Relaxed surfaces of BaCaSn2 (Pmmn)

Miller indices refer to the conventional cell with roughly a = 4.6 Å, b = 5.1 Å, c = 12.1 Å. A slab's termination, or an adsorbate's site, needn't be the most stable one. Unless it was free, the lattice is the bulk crystal's, which may come from another functional.

A (001) slab (2 Ba, 2 Ca and 4 Sn atoms), relaxed in r2SCAN:
8
Lattice="4.5629 0 0 0 5.0715 0 0 0 25.0554" pbc="T T F"
Ba 3.422 3.804 7.958
Sn 1.141 1.268 8.805
Sn 3.422 1.268 10.669
Ca 1.141 3.804 11.17
Ca 3.422 1.268 13.886
Sn 1.141 3.804 14.387
Sn 3.422 3.804 16.25
Ba 1.141 1.268 17.098

A (001) slab with Ca4Sn4 beyond the crystal's formula (2 Ba, 6 Ca and 8 Sn atoms), relaxed in r2SCAN:
16
Lattice="5.0715 0 0 0 9.1257 0 0 0 25.0554" pbc="T T F"
Ba 3.804 1.146 7.919
Ca 3.804 5.699 8.452
Sn 1.268 3.524 8.729
Sn 1.268 7.888 8.742
Sn 1.268 1.155 10.572
Sn 1.268 5.694 10.724
Ca 3.804 3.372 11.208
Ca 3.804 8.045 11.155
Ca 1.268 1.191 13.848
Ca 1.268 5.643 13.9
Sn 3.804 7.994 14.331
Sn 3.804 3.408 14.484
Sn 3.804 1.039 16.326
Sn 3.804 5.801 16.314
Ca 1.268 7.989 16.603
Ba 1.268 3.417 17.136

A (001) slab with Ba4Sn4 beyond the crystal's formula (6 Ba, 2 Ca and 8 Sn atoms), relaxed in r2SCAN:
16
Lattice="5.0715 0 0 0 9.1257 0 0 0 25.1913" pbc="T T F"
Ba 1.268 5.7 7.532
Ca 1.268 1.139 8.082
Sn 3.804 3.315 8.346
Sn 3.804 8.09 8.339
Sn 3.804 5.71 10.137
Sn 3.804 1.132 10.329
Ba 1.268 3.465 11.147
Ba 1.268 7.94 11.161
Ba 3.804 1.098 14.045
Ba 3.804 5.748 14.031
Sn 1.268 3.431 14.862
Sn 1.268 7.978 15.054
Sn 1.268 1.248 16.845
Sn 1.268 5.599 16.852
Ca 3.804 3.424 17.109
Ba 3.804 7.989 17.659
